Relaxed surfaces of Ba6As3O2 (I4/mmm)

Miller indices refer to the conventional cell with roughly a = 5.2 Å, c = 26.5 Å. A slab's termination, or an adsorbate's site, needn't be the most stable one. Unless it was free, the lattice is the bulk crystal's, which may come from another functional.

A (101) slab (9 As, 18 Ba and 6 O atoms), relaxed in r2SCAN+rVV10:
33
Lattice="5.1713 0 0 -2.5856 13.4063 0 0 0 30.1752" pbc="T T F"
Ba 0 2.513 7.908
O 2.586 3.125 8.17
Ba 2.586 5.418 9.108
Ba 0 10.896 9.388
As 2.586 8.68 9.599
As 2.586 13.249 9.817
Ba 2.586 1.837 10.473
As 0 4.324 10.889
Ba 0 7.746 11.742
O 0 10.29 11.892
Ba 2.586 10.827 12.101
Ba 0 1.62 12.964
O 2.586 2.081 13.123
Ba 2.586 4.558 13.601
As 2.586 7.953 14.266
Ba 0 10.307 14.623
As 2.586 12.409 15.088
Ba 2.586 1.105 15.552
As 0 3.459 15.909
Ba 0 6.853 16.574
O 0 9.331 17.052
Ba 2.586 9.791 17.211
Ba 0 0.585 18.074
O 2.586 1.121 18.283
Ba 2.586 3.665 18.433
As 2.586 7.088 19.286
Ba 0 9.575 19.702
As 2.586 11.569 20.358
As 0 2.731 20.576
Ba 2.586 0.515 20.787
Ba 0 5.994 21.067
O 0 8.287 22.005
Ba 2.586 8.898 22.267

A (001) slab (3 As, 6 Ba and 2 O atoms), relaxed in r2SCAN+rVV10:
11
Lattice="5.1713 0 0 0 5.1713 0 0 0 26.2806" pbc="T T F"
Ba 0 0 7.94
As 2.586 2.586 8.619
O 0 0 10.333
Ba 2.586 0 10.939
Ba 0 2.586 10.939
As 2.586 2.586 13.14
Ba 2.586 0 15.342
Ba 0 2.586 15.342
O 0 0 15.948
As 2.586 2.586 17.662
Ba 0 0 18.34

A (110) slab (9 As, 18 Ba and 6 O atoms), relaxed in r2SCAN+rVV10:
33
Lattice="7.3133 0 0 -3.6567 13.1546 0 0 0 26.77" pbc="T T F"
Ba 5.619 2.514 8.154
Ba 1.962 10.641 8.154
As 6.966 0 9.606
O 3.916 2.844 9.749
O 0.26 10.31 9.749
As -0.048 4.604 9.986
As 3.609 8.55 9.986
Ba 3.431 5.257 10.113
Ba -0.226 7.898 10.113
Ba 1.792 2.081 11.28
Ba -1.865 11.074 11.28
Ba 5.478 2.166 11.69
Ba 1.821 10.989 11.69
As 3.515 0 13.385
O 0.144 2.609 13.385
As 3.619 4.512 13.385
Ba 0.163 5.117 13.385
Ba 3.819 8.038 13.385
As -0.038 8.643 13.385
O 3.801 10.546 13.385
Ba 5.478 2.166 15.08
Ba 1.821 10.989 15.08
Ba 1.792 2.081 15.49
Ba -1.865 11.074 15.49
Ba 3.431 5.257 16.657
Ba -0.226 7.898 16.657
As -0.048 4.604 16.784
As 3.609 8.55 16.784
O 3.916 2.844 17.021
O 0.26 10.31 17.021
As 6.966 0 17.163
Ba 5.619 2.514 18.616
Ba 1.962 10.641 18.616

A (215) slab (15 As, 30 Ba and 10 O atoms), relaxed in r2SCAN+rVV10 with the first 25 atoms held:
55
Lattice="11.5634 0 0 -5.7817 14.3691 0 0 0 28.4095" pbc="T T F"
O 3.469 7.633 12.041
O 8.094 1.672 12.134
As 0 4.653 12.088
Ba -2.313 7.129 12.262
As 6.938 9.722 12.386
Ba 5.782 2.641 12.972
Ba 2.313 13.759 13.137
Ba -1.156 10.846 13.155
Ba 1.156 7.595 13.321
As 0 0.514 13.906
Ba 9.251 3.107 14.03
As 6.938 5.583 14.205
O -1.156 8.564 14.158
O 3.469 2.603 14.252
Ba 4.625 8.06 14.379
As 2.313 10.652 14.503
Ba 1.156 3.572 15.089
Ba 3.469 0.321 15.255
Ba 5.782 11.776 15.272
Ba 8.094 8.525 15.438
As 6.938 1.445 16.024
Ba 4.625 4.037 16.147
As 2.313 6.514 16.322
O 5.782 9.494 16.275
O -1.156 3.533 16.369
O -0.529 14.297 8.42
Ba 3.156 1.072 8.545
Ba 0.115 12.143 9.239
Ba 6.783 1.327 9.723
As 4.44 3.896 9.979
As 3.243 13.117 10.028
O 1.223 0.751 10.136
Ba 1.996 6.235 10.131
As 0.202 8.977 10.547
Ba 10.455 1.614 10.764
Ba 5.598 6.627 11.301
Ba -4.67 12.951 11.28
Ba 3.377 10.128 11.361
As -1.207 13.976 11.896
Ba 2.338 2.228 11.958
Ba -0.025 8.938 16.451
As -2.262 11.559 16.513
Ba 10.499 1.038 17.048
Ba 8.278 4.54 17.108
Ba 1.201 12.585 17.13
Ba 3.421 9.553 17.646
As 2.11 2.189 17.862
Ba 0.317 4.932 18.279
O 1.089 10.416 18.274
As -2.128 7.271 18.43
As 4.851 12.419 18.381
Ba 7.093 9.839 18.687
Ba -3.584 13.393 19.171
Ba -0.844 10.094 19.864
O -2.94 11.238 19.99

A (316) slab (21 As, 42 Ba and 14 O atoms), relaxed in r2SCAN+rVV10 with the first 35 atoms held:
77
Lattice="15.4886 0 0 6.9063 14.8232 0 0 0 29.2021" pbc="T T F"
O 12.292 8.706 12.109
O 19.549 10.737 12.497
Ba 7.585 5.487 12.77
As 11.649 12.613 13.021
As 11.172 0.207 13.069
Ba 14.333 1.44 13.07
As 2.113 2.624 13.116
Ba 11.465 6.385 13.067
Ba 17.786 8.852 13.07
Ba 14.918 13.797 13.067
Ba 6.177 9.751 13.368
O 9.702 4.5 13.641
O 16.959 6.531 14.029
Ba 4.995 1.281 14.302
Ba 8.875 2.179 14.599
Ba 15.196 4.646 14.603
As 9.059 8.408 14.554
Ba 12.328 9.591 14.599
As 15.489 10.825 14.601
Ba 18.649 12.058 14.603
As 6.429 13.241 14.648
Ba 3.587 5.545 14.9
O 7.112 0.294 15.173
O 14.369 2.326 15.561
Ba 9.311 11.898 15.834
Ba 12.606 0.441 16.135
As 6.47 4.202 16.086
Ba 9.738 5.385 16.132
As 12.899 6.619 16.133
Ba 16.06 7.852 16.135
Ba 13.191 12.797 16.132
As 19.328 9.036 16.181
Ba 0.997 1.339 16.432
O 11.429 10.912 16.705
O 18.685 12.943 17.093
O 4.615 8.052 8.339
Ba 18.315 6.468 8.389
Ba 6.859 7.749 9.123
O 2.343 4.188 9.569
Ba 13.013 7.098 9.924
Ba 19.362 9.772 9.917
Ba 15.997 2.411 9.956
As 16.114 8.485 10.005
As 9.786 6.448 10.27
As 7.132 10.843 10.395
Ba 4.359 3.529 10.803
O 15.317 0.2 11.057
Ba 10.419 3.221 11.389
As 13.678 4.339 11.409
Ba 20.494 13.094 11.431
Ba 16.804 5.656 11.593
As 4.617 6.763 11.64
Ba 9.947 9.632 11.558
Ba 14.027 10.382 11.604
As 7.245 2.121 11.796
Ba 8.639 13.828 12.042
Ba 6.849 7.821 17.16
As 16.826 4.704 17.407
As 3.966 0.063 17.562
Ba 7.267 1.17 17.609
Ba 16.95 11.267 17.599
Ba 21.03 12.017 17.644
As 10.393 2.487 17.793
Ba 13.652 3.605 17.813
Ba 10.483 8.555 17.772
O 8.754 6.626 18.146
Ba 4.223 3.297 18.399
As 8.356 10.806 18.807
As 14.285 0.378 18.932
Ba 8.074 4.414 19.246
As 14.864 13.164 19.197
Ba 11.615 11.877 19.285
Ba 17.964 14.551 19.278
O 6.239 2.638 19.633
Ba 8.63 13.9 20.079
Ba 5.756 0.358 20.813
O 10.873 13.598 20.863

A (219) slab (18 As, 36 Ba and 12 O atoms), relaxed in r2SCAN+rVV10 with the first 26 atoms held:
66
Lattice="11.5634 0 0 -3.469 16.7735 0 0 0 26.9005" pbc="T T F"
O -1.156 7.172 11.527
As 4.625 16.459 11.552
As 6.938 5.064 11.721
O 1.156 14.351 11.746
Ba 0 0.968 12.013
Ba 8.094 8.321 12.093
Ba 6.938 13.92 12.087
As -2.313 11.479 12.543
Ba 0 9.039 13
Ba -1.156 14.637 12.994
Ba 10.407 5.217 13.074
O 5.782 8.607 13.341
As 3.469 1.121 13.366
As 2.313 6.499 13.534
O 8.094 15.786 13.559
Ba 6.938 2.403 13.826
Ba 3.469 9.756 13.906
Ba 2.313 15.354 13.901
As 4.625 12.914 14.357
Ba 6.938 10.474 14.813
Ba 5.782 16.072 14.808
Ba 5.782 6.652 14.888
As 10.407 2.556 15.18
O 1.156 10.042 15.155
As 9.251 7.934 15.348
O 6.938 0.448 15.373
Ba 5.518 5.61 8.245
O 7.668 4.539 8.336
As 2.636 13.944 8.279
Ba 4.296 11.05 8.394
Ba 5.695 14.991 8.723
As 6.765 8.686 8.866
Ba 9.152 6.258 9.232
Ba 7.977 11.613 9.443
O 5.792 12.722 9.742
Ba 8.322 2.753 9.771
O 3.527 5.818 9.825
As -2.412 14.795 9.831
Ba 0.152 12.612 10.081
Ba 1.196 6.814 10.199
As -0.131 3.803 10.263
Ba 1.239 16.266 10.268
As 2.237 10.073 10.675
Ba 4.642 7.686 11.199
Ba 3.497 13.111 11.323
Ba 3.335 4.016 11.462
Ba 2.446 3.604 15.438
Ba -1.184 11.283 15.578
Ba -2.33 16.707 15.702
As 0.076 14.32 16.225
As 5.913 3.817 16.638
Ba 1.074 8.127 16.633
Ba 4.586 0.806 16.701
Ba 2.161 11.781 16.819
O 2.255 1.801 17.075
Ba 9.023 4.867 17.129
As 4.725 9.599 17.069
O 8.084 11.671 17.158
Ba 5.899 12.78 17.458
Ba 8.193 1.362 17.668
As 7.111 15.707 18.034
Ba 8.181 9.402 18.177
Ba -1.983 13.343 18.507
O 9.677 3.08 18.564
As -0.323 10.449 18.621
Ba 0.264 2.01 18.655

A (217) slab (18 As, 36 Ba and 12 O atoms), relaxed in r2SCAN+rVV10 with the first 24 atoms held:
66
Lattice="11.5634 0 0 1.1563 15.4454 0 0 0 28.6777" pbc="T T F"
Ba 8.094 10.355 12.203
Ba 1.156 5.401 12.536
O 5.782 11.43 12.899
As 9.251 13.546 12.955
Ba 3.469 2.203 13.146
Ba 11.563 10.961 13.187
As 2.313 8.484 13.354
Ba 4.625 6.007 13.521
Ba 1.156 14.765 13.562
As 6.938 3.422 13.753
O 10.407 5.538 13.809
Ba 3.469 11.567 14.172
Ba 8.094 6.613 14.505
O 1.156 12.642 14.869
As 4.625 14.758 14.924
Ba 10.407 3.415 15.115
Ba 6.938 12.173 15.157
As 9.251 9.696 15.324
Ba 6.938 0.531 15.532
Ba 11.563 7.219 15.49
As 2.313 4.634 15.723
O 5.782 6.75 15.779
Ba 10.407 12.779 16.142
Ba 3.469 7.825 16.475
O 0.714 1.997 8.418
Ba 10.147 3.121 8.442
Ba 8.94 8.527 9.142
As 7.235 11.38 9.299
As 11.385 6.152 9.355
Ba 1.455 0.031 9.521
Ba 2.189 3.655 9.481
Ba 10.301 12.435 9.932
O 8.161 3.19 10.015
As 4.49 1.167 10.206
Ba 1.053 9.006 10.286
Ba 5.822 4.156 10.465
O 10.43 10.073 10.66
As 2.118 12.299 10.949
Ba 4.734 9.998 11.067
As 6.867 7.351 11.328
Ba 8.006 1.253 11.499
Ba 9.263 4.92 11.571
Ba 5.977 13.64 11.598
O 3.461 4.404 11.773
As 11.519 2.237 11.875
As 10.451 0.498 16.803
O 8.102 13.776 16.905
Ba 5.586 4.539 17.079
Ba 2.3 13.26 17.106
Ba 2.401 1.481 17.179
As 4.696 10.829 17.35
Ba 6.829 8.182 17.611
As 9.446 5.881 17.729
O 1.134 8.107 18.018
Ba 5.742 14.024 18.212
Ba 10.51 9.173 18.392
As 5.917 1.568 18.471
Ba 1.262 5.745 18.746
O 3.402 14.99 18.662
Ba 8.952 2.703 19.157
Ba 9.374 14.524 19.196
As 11.742 12.028 19.323
As 4.329 6.799 19.379
Ba 2.623 9.652 19.536
Ba 1.416 15.058 20.235
O 9.693 0.738 20.26

A (318) slab (21 As, 42 Ba and 14 O atoms), relaxed in r2SCAN+rVV10 with the first 33 atoms held:
77
Lattice="15.4886 0 0 -5.1797 15.5111 0 0 0 27.9961" pbc="T T F"
Ba -3.319 10.96 11.938
As 3.88 1.296 11.985
Ba 5.422 4.397 12.288
O 10.916 5.369 12.293
Ba 2.832 12.152 12.288
As 6.856 7.462 12.534
Ba 10.88 2.771 12.78
O 2.796 9.554 12.775
Ba 8.29 10.527 12.78
Ba 1.542 3.963 13.129
As 9.832 13.628 13.082
Ba 13.033 6.076 13.403
As -0.437 11.923 13.45
O 11.779 0.485 13.757
Ba 3.695 7.268 13.752
Ba 1.105 15.024 13.752
As 7.719 2.578 13.998
O 3.659 4.67 14.239
Ba 9.153 5.643 14.244
Ba 6.563 13.398 14.244
As 10.695 8.744 14.547
Ba -2.775 14.59 14.593
Ba 13.896 1.192 14.867
As 0.427 7.039 14.914
Ba 4.558 2.384 15.216
Ba 1.968 10.14 15.216
O 7.463 11.112 15.221
As 3.403 13.205 15.462
Ba 10.017 0.759 15.708
Ba 7.427 8.514 15.708
O -0.657 15.297 15.703
As 11.558 3.86 16.011
Ba -1.911 9.706 16.058
Ba 13.395 1.615 8.266
O 13.621 3.988 8.36
Ba 3.827 13.894 9.207
Ba -0.146 5.322 9.347
As 1.877 11.222 9.409
O 9.276 15.093 9.516
As 10.266 1.516 9.555
Ba 11.718 4.664 9.756
Ba 9.074 12.529 9.789
As -2.249 7.679 10.495
Ba -0.16 13.574 10.487
Ba 4.383 9.18 10.668
Ba 7.311 1.478 10.837
As 2.805 6.184 10.828
O 10.038 10.424 10.893
Ba 0.693 0.477 11.006
As 5.975 12.258 10.963
O 2 14.561 11.03
Ba 10.105 7.813 11.242
Ba 7.31 15.364 11.357
As 14.115 2.949 11.716
Ba 0.607 8.897 11.68
As 1.323 2.207 16.28
Ba 9.651 11.77 16.316
Ba 2.948 5.302 16.639
Ba 0.153 12.854 16.754
Ba -0.744 4.678 16.99
O 8.259 6.106 16.967
As 4.284 8.409 17.033
O 0.22 10.242 17.103
Ba 8.128 3.677 17.159
As 7.453 14.483 17.168
Ba 5.876 11.486 17.328
Ba 10.418 7.092 17.509
As -2.981 12.987 17.501
Ba 3.72 0.492 18.24
Ba 1.184 8.137 18.207
As 5.172 3.639 18.441
O 0.982 5.574 18.48
As 8.382 9.444 18.587
Ba -5.084 15.344 18.649
Ba 6.432 6.773 18.789
O 1.817 1.168 19.636
Ba 2.043 3.54 19.73

A (2 1 11) slab (21 As, 42 Ba and 14 O atoms), relaxed in r2SCAN+rVV10 with the first 31 atoms held:
77
Lattice="11.5634 0 0 3.469 18.2985 0 0 0 28.735" pbc="T T F"
O 3.469 14.905 12.121
Ba 8.094 11.505 12.191
As 11.563 12.826 12.522
Ba 12.72 16.104 12.57
As 10.407 0.993 12.705
Ba 11.563 4.18 12.84
As 12.72 7.458 12.888
Ba 4.625 8.779 13.219
O 9.251 5.379 13.289
Ba 4.625 16.908 13.401
Ba 3.469 4.983 13.672
O 10.407 16.512 13.783
Ba 3.469 13.113 13.854
As 6.938 14.434 14.185
Ba 8.094 17.712 14.232
As 5.782 2.6 14.367
Ba 6.938 5.787 14.503
As 8.094 9.065 14.55
Ba 11.563 10.386 14.881
O 4.625 6.987 14.952
Ba 8.094 0.217 15.063
Ba 10.407 6.591 15.334
O 5.782 18.12 15.446
Ba 10.407 14.72 15.516
As 13.876 16.041 15.847
Ba 11.563 1.021 15.895
As 1.156 4.208 16.03
Ba 2.313 7.395 16.165
As 3.469 10.673 16.213
Ba 6.938 11.994 16.544
O 11.563 8.594 16.614
As 3.82 2.977 8.225
Ba 5.497 0.132 8.645
Ba 6.876 4.138 8.604
Ba 10.187 13.06 8.959
O 12.306 11.965 9.203
As 11.409 16.156 9.344
Ba 9.16 0.848 9.617
As 10.261 4.128 9.714
O 6.977 1.941 9.833
Ba 13.808 13.763 9.941
Ba 2.519 5.526 9.964
Ba 1.294 1.877 10.135
O 8.2 13.297 10.54
Ba 12.959 10.314 10.798
Ba 5.872 14.352 10.899
As 6.878 17.678 10.991
As 4.505 11.403 11.178
Ba 4.672 2.466 11.317
As 5.819 5.744 11.268
O 2.31 3.701 11.577
Ba 9.232 7.004 11.557
Ba 9.272 15.312 11.77
Ba 8.115 3.308 12.116
Ba 3.448 1.893 16.619
Ba 5.761 8.187 16.965
O 9.253 1.5 17.158
Ba 5.8 16.495 17.178
Ba 6.892 2.735 17.418
As 9.213 17.755 17.467
As 10.527 12.096 17.557
As 8.155 5.822 17.744
Ba 9.161 9.147 17.836
Ba 13.637 13.185 17.937
O 6.832 10.202 18.195
Ba 10.269 3.323 18.6
Ba 12.788 9.736 18.794
Ba 12.513 17.973 18.771
O 4.586 3.259 18.902
As 1.302 1.073 19.021
Ba 2.403 4.352 19.118
As 3.624 7.343 19.391
O 2.727 11.534 19.532
Ba 4.845 10.439 19.776
Ba 4.687 1.063 20.131
Ba 6.067 5.069 20.09
As 7.744 2.224 20.51

A (114) slab (12 As, 24 Ba and 8 O atoms), relaxed in r2SCAN+rVV10:
44
Lattice="7.3133 0 0 3.6567 15.0508 0 0 0 29.1098" pbc="T T F"
O 7.313 13.688 8.39
Ba 5.441 12.442 9.082
Ba 9.185 12.442 9.082
As 7.313 0.248 9.308
Ba 3.657 0.809 9.307
As 7.313 9.572 9.736
Ba 1.83 6.901 10.295
Ba 5.484 6.901 10.295
Ba 7.313 3.139 10.729
As 3.657 4.056 10.801
O 3.657 11.958 11.1
O 7.313 5.697 11.378
As 7.313 13.603 12.076
Ba 5.511 10.706 12.362
Ba 9.115 10.706 12.362
Ba 3.657 14.13 12.4
As 3.657 7.894 12.849
Ba 1.827 5.149 13.544
Ba 5.486 5.149 13.544
Ba 3.657 1.596 13.645
As 7.313 2.256 13.937
O 7.313 10.218 14.34
O 3.657 3.893 14.769
As 3.657 11.854 15.173
Ba 7.313 12.514 15.465
Ba 5.484 8.962 15.566
Ba 9.143 8.962 15.566
As 7.313 6.217 16.261
Ba 1.855 3.404 16.748
Ba 5.459 3.404 16.748
Ba 3.657 15.031 16.71
As 3.657 0.507 17.034
O 3.657 8.414 17.732
O 7.313 2.152 18.01
As 7.313 10.054 18.309
Ba 3.657 10.972 18.381
Ba 1.827 7.209 18.814
Ba 5.486 7.209 18.814
As 3.657 4.538 19.374
Ba 7.313 13.301 19.803
As 3.657 13.862 19.802
Ba 1.785 1.669 20.028
Ba 5.529 1.669 20.028
O 3.657 0.422 20.72

A (3 1 10) slab (24 As, 48 Ba and 16 O atoms), relaxed in r2SCAN+rVV10 with the first 38 atoms held:
88
Lattice="15.4886 0 0 0 16.3531 0 0 0 28.1769" pbc="T T F"
O 4.522 8.177 11.944
Ba 1.542 3.271 12.016
As 7.719 4.906 12.005
Ba 13.896 6.541 11.994
O 10.916 1.635 12.067
As 2.153 11.447 12.396
Ba 10.017 7.359 12.47
Ba 10.017 15.535 12.47
Ba 4.558 5.724 12.929
Ba 4.558 13.9 12.929
As 12.422 9.812 13.003
O 3.659 3.271 13.333
As 6.856 0 13.394
Ba 13.033 1.635 13.383
Ba 0.679 14.718 13.405
O 10.052 13.082 13.455
As 1.29 6.541 13.785
Ba 9.153 2.453 13.859
Ba 9.153 10.629 13.859
Ba 3.695 0.818 14.318
Ba 3.695 8.994 14.318
As 11.558 4.906 14.392
O 2.796 14.718 14.721
O 9.189 8.177 14.844
Ba 15.304 9.812 14.794
As 5.992 11.447 14.783
Ba 12.17 13.082 14.772
As 0.427 1.635 15.174
Ba 8.29 5.724 15.248
Ba 8.29 13.9 15.248
Ba 2.832 4.088 15.706
Ba 2.832 12.265 15.706
As 10.695 0 15.78
O 1.933 9.812 16.11
O 8.326 3.271 16.233
Ba 14.441 4.906 16.183
As 5.129 6.541 16.172
Ba 11.306 8.177 16.16
Ba 12.494 13.648 8.185
O 13.444 15.839 8.355
As 4.505 9.994 8.62
Ba 7.178 11.936 8.651
As 9.372 14.528 9.164
Ba 15.359 0.248 9.534
O 12.699 11.375 9.459
Ba 11.7 0.703 9.606
Ba 11.682 8.996 9.606
Ba 3.226 12.85 9.578
Ba 6.201 7.308 9.926
As 3.686 5.076 9.978
Ba 6.424 15.413 10.193
O 5.56 13.115 10.349
As 8.586 9.713 10.516
As 14.033 3.097 10.579
O 11.81 6.71 10.745
Ba 2.493 8.217 10.661
Ba 11.028 4.198 11.031
As 3.06 16.192 10.977
Ba 10.749 12.256 11.102
Ba 14.423 11.643 11.167
Ba 5.263 2.565 11.451
Ba 5.565 10.548 11.66
As 13.25 14.683 11.716
Ba 7.283 0.899 16.517
As 15.087 13.118 16.461
Ba 7.585 8.882 16.726
Ba 13.914 16.158 17.01
Ba 1.821 7.249 17.146
Ba 2.1 15.544 17.075
As 9.788 11.608 17.2
O 1.038 4.737 17.432
Ba 10.356 3.23 17.516
As 14.303 8.35 17.598
As 4.262 1.734 17.66
O 7.288 14.686 17.828
Ba 6.424 12.388 17.983
As 9.162 6.371 18.199
Ba 6.647 4.139 18.25
Ba 1.166 2.451 18.571
Ba 1.149 10.744 18.571
Ba 12.978 11.199 18.643
Ba 9.622 14.951 18.599
O 0.149 0.072 18.718
As 3.477 13.272 19.013
Ba 5.67 15.864 19.526
As 8.344 1.453 19.557
O 14.893 11.961 19.822
Ba 0.354 14.153 19.992

A (103) slab (9 As, 18 Ba and 6 O atoms), relaxed in r2SCAN+rVV10:
33
Lattice="5.1713 0 0 -2.5856 15.2713 0 0 0 29.3014" pbc="T T F"
As 2.586 3.11 8.345
Ba 0 5.3 8.778
Ba 2.586 10.508 9.07
O 0 10.997 9.543
Ba 0 1.599 9.903
As 2.586 7.343 9.979
O 0 3.814 10.966
Ba 0 8.977 11.232
Ba 0 12.806 11.206
Ba 2.586 4.307 11.341
As 2.586 0.79 12.335
As 2.586 11.24 12.52
Ba 0 2.913 13.516
Ba 2.586 7.954 13.524
O 0 8.335 13.811
Ba 2.586 14.287 14.256
As 2.586 4.764 14.651
Ba 0 10.513 15.045
O 0 1.194 15.49
Ba 2.586 1.574 15.777
Ba 0 6.616 15.786
As 0 13.56 16.782
As 2.586 8.739 16.966
Ba 2.586 5.222 17.961
Ba 0 0.552 18.069
Ba 2.586 11.994 18.096
O 0 5.715 18.336
As 2.586 2.186 19.322
Ba 0 7.93 19.398
O 2.586 13.803 19.758
Ba 0 14.292 20.231
Ba 0 4.229 20.523
As 2.586 6.419 20.956
